Relaxed structures from a DFT study of these cases:
- dimethylbis(methylcyclopentadienyl)hafnium adsorbed on amorphous Si3N4 with 4.3 NH2 and 4.3 NH per nm²
- the reaction N-H* + Hf(MeCp)2Me2 → N-Hf(MeCp)2Me* + CH4 (Hf(MeCp)2Me2 = dimethylbis(methylcyclopentadienyl)hafnium) on amorphous Si3N4 with 4.3 NH2 and 4.3 NH per nm²
- the reaction N-H* + Hf(MeCp)2Me2 → N-Hf(MeCp)Me2* + MeCpH (Hf(MeCp)2Me2 = dimethylbis(methylcyclopentadienyl)hafnium) on amorphous Si3N4 with 4.3 NH2 and 4.3 NH per nm²

They can include metastable forms and reference structures, such as a clean host or a free molecule. Learned potentials proposed many of the starting structures, and made any amorphous part.

A slab (C14H76HfN92Si62), relaxed in r2SCAN+rVV10 with the first 78 atoms held:
245
Lattice="14.8504 0 0 -0.2059 15.6823 0 0 0 32.5" pbc="T T F"
H 13.02 4.703 6
H 5.492 12.544 6
H 11.577 2.737 6.169
H 2.224 5.796 6.18
H 4.048 10.578 6.169
H 9.546 13.637 6.18
H 4.895 0.087 6.398
H 6.408 2.757 6.418
H 12.217 7.928 6.398
H 13.73 10.598 6.418
H 0.223 4.558 6.589
H 7.545 12.399 6.589
H 4.157 3.87 6.727
H 11.479 11.711 6.727
H 0.017 7.137 6.786
H 7.34 14.978 6.786
Si 12.192 3.86 6.898
Si 4.664 11.701 6.898
H 9.923 7.277 7.009
H 2.395 15.118 7.009
H 13.265 0.943 7.179
H 5.736 8.784 7.179
N 12.342 7.451 7.282
N 4.814 15.292 7.282
H 1.965 1.413 7.474
N 8.97 2.868 7.483
N 0.587 4.529 7.536
Si 2.178 5.07 7.478
H 9.287 9.254 7.474
N 1.441 10.709 7.483
N 7.909 12.37 7.536
Si 9.501 12.911 7.478
N 3.631 4.099 7.553
H 8.647 6.42 7.608
H 5.314 6.986 7.606
N 10.953 11.94 7.553
H 1.118 14.262 7.608
H 12.636 14.827 7.606
Si 7.124 2.7 7.714
N 10.98 4.927 7.706
Si 14.446 10.541 7.714
N 3.452 12.768 7.706
N 5.484 6.014 7.828
N 12.807 13.855 7.828
Si 10.975 6.671 7.867
Si 13.918 7.426 7.882
Si 3.447 14.512 7.867
Si 6.389 15.267 7.882
N 8.33 5.551 8.019
N 0.802 13.392 8.019
N 13.073 3.293 8.275
N 5.545 11.134 8.275
N 2.119 1.667 8.433
Si 9.514 4.366 8.401
N 9.441 9.508 8.433
Si 1.986 12.207 8.401
N 6.909 1.189 8.522
Si 13.011 1.568 8.501
N 14.232 9.03 8.522
Si 5.483 9.409 8.501
Si 4.238 5.205 8.707
Si 11.56 13.046 8.707
Si 14.318 4.451 8.774
Si 6.811 5.541 8.783
N 2.79 6.118 8.839
Si 6.79 12.292 8.774
Si 14.133 13.382 8.783
N 10.112 13.959 8.839
Si 9.845 1.893 8.914
N 6.641 3.792 8.904
Si 2.317 9.735 8.914
N 13.963 11.633 8.904
N 11.346 1.037 8.985
N 3.818 8.878 8.985
N 14.023 6.166 9.137
N 6.495 14.007 9.137
N 10.729 7.092 9.543
N 3.201 14.934 9.543
Si 3.139 1.026 9.628
N 14.39 1.174 9.555
Si 0.964 2.197 9.615
Si 10.461 8.868 9.63
N 6.859 9.009 9.561
Si 8.285 10.034 9.617
N 9.861 3.392 9.788
Si 2.901 7.546 9.836
N 2.329 11.231 9.79
Si 10.224 15.386 9.837
N 9.028 0.709 9.891
N 1.498 8.551 9.892
N 4.625 1.682 9.998
Si 5.543 3.094 10.039
N 0.443 3.792 10.002
N 11.947 9.524 9.997
Si 12.862 10.938 10.04
N 7.771 11.632 9.996
Si 7.382 1.084 10.216
Si 14.703 8.929 10.22
N 4.678 4.534 10.343
N 6.421 6.385 10.315
N 11.999 12.379 10.342
N 13.734 14.24 10.307
N 2.152 1.872 10.805
Si 13.796 6.343 10.822
N 9.471 9.707 10.81
Si 6.271 14.184 10.823
Si 14.515 0.038 10.889
Si 6.984 7.873 10.897
N 6.791 2.482 11.094
Si 11.021 6.262 11.102
N 14.097 10.322 11.108
Si 3.497 14.1 11.1
N 6.359 0.111 11.254
N 12.509 5.326 11.279
N 13.681 7.951 11.256
N 4.981 13.166 11.268
Si 10.183 3.417 11.45
Si 5.726 5.365 11.509
N 3.518 7.367 11.455
Si 2.65 11.257 11.453
Si 13.041 13.222 11.502
N 10.839 15.209 11.457
Si 4.928 1.013 11.615
Si 0.705 4.34 11.625
N 0.393 5.976 11.593
N 8.426 7.308 11.615
Si 12.253 8.86 11.619
Si 8.026 12.18 11.62
N 7.717 13.816 11.591
N 0.903 15.16 11.604
N 11.71 2.662 11.83
N 9.956 5.094 11.764
N 4.178 10.505 11.836
N 2.427 12.937 11.759
N 11.073 7.675 12.138
N 3.549 15.514 12.141
N 2.31 4.33 12.238
N 9.63 12.169 12.242
N 13.69 0.752 12.255
Si 11.939 0.945 12.269
Si 2.694 2.664 12.26
N 6.157 8.586 12.265
Si 4.406 8.789 12.276
Si 10.011 10.503 12.267
N 14.489 12.613 12.345
Si 12.735 3.978 12.399
N 7.166 4.749 12.374
Si 8.517 5.783 12.426
Si 5.207 11.825 12.399
Si 0.991 13.635 12.412
N 9.087 2.652 12.518
Si 7.447 3.065 12.541
Si 3.114 5.918 12.531
H 0.533 6.489 12.453
N 1.544 10.49 12.514
Si -0.089 10.933 12.546
Si 10.425 13.762 12.542
H 7.851 14.301 12.472
N 4.343 2.339 12.582
N 14.401 3.471 12.599
N 11.653 10.166 12.598
N 6.87 11.304 12.579
Si 2.144 0.122 12.836
Si 9.462 7.958 12.841
N 4.76 5.658 12.894
N 12.077 13.502 12.896
Si 14.697 1.875 13.228
H 9.499 2.053 13.225
Si 7.161 9.722 13.224
N 1.622 1.707 13.312
N 8.936 9.542 13.317
H 1.964 9.945 13.26
H 12.168 10.516 13.401
H 4.797 2.595 13.452
H 5.09 5.183 13.722
H 12.411 13.017 13.716
N 9.462 14.313 13.842
N 11.333 0.919 13.902
N 2.186 6.466 13.86
N 8.986 6.641 13.878
N 3.789 8.767 13.903
N 1.46 14.488 13.87
N 6.748 2.496 14.029
N 12.295 4.55 13.973
N 14.039 10.471 14.049
N 4.785 12.423 13.957
H 11.336 4.856 14.08
H 2.074 7.443 14.077
H 3.874 12.845 14.066
H 6.833 1.506 14.224
H 9.487 15.257 14.19
H 1.532 5.849 14.31
H 11.572 0.072 14.407
H 11.748 1.687 14.421
H 3.987 7.911 14.411
H 4.216 9.525 14.428
H 14.14 9.514 14.371
H 8.931 13.663 14.398
H 9.527 6.272 14.646
H 2.014 14.11 14.624
H 12.552 3.935 14.736
H 14.275 6.943 14.691
H 5.022 11.843 14.749
N 14.053 1.76 14.828
H 7.054 3.009 14.846
N 6.51 9.657 14.829
H 14.285 11.081 14.818
H 11.656 7.014 14.963
H 13.879 0.801 15.106
H 11.396 8.753 15.06
H 6.382 8.71 15.166
H -0.018 4.587 15.328
H 14.656 2.178 15.528
H 7.097 10.141 15.498
C 14.251 7.564 15.576
C 11.685 7.869 15.639
H 1.556 7.905 16.097
C 13.06 8.047 16.178
C 0.512 8.07 16.312
C 0.205 4.548 16.386
H 10.946 7.736 16.429
H 2.189 5.558 16.558
C 1.354 5.069 17.04
H 13.276 3.491 17.207
H 11.575 5.496 17.251
C 13.443 8.811 17.304
C 14.233 3.959 17.374
C 0.004 8.842 17.377
Hf 14.237 6.428 17.778
H 12.763 9.28 18.001
C 12.089 5.894 18.133
H 0.588 9.336 18.138
C 1.25 4.794 18.424
H 11.521 6.769 18.469
C 0.02 4.124 18.624
H 12.019 5.131 18.916
H 2.867 5.964 19.216
H 2.985 4.234 19.529
C 2.287 5.073 19.459
H 14.477 3.812 19.581
C 14.661 7.134 19.863
H 0.826 7.505 20.036
H 13.98 7.953 20.119
H 1.841 5.217 20.443
H 14.49 6.326 20.583
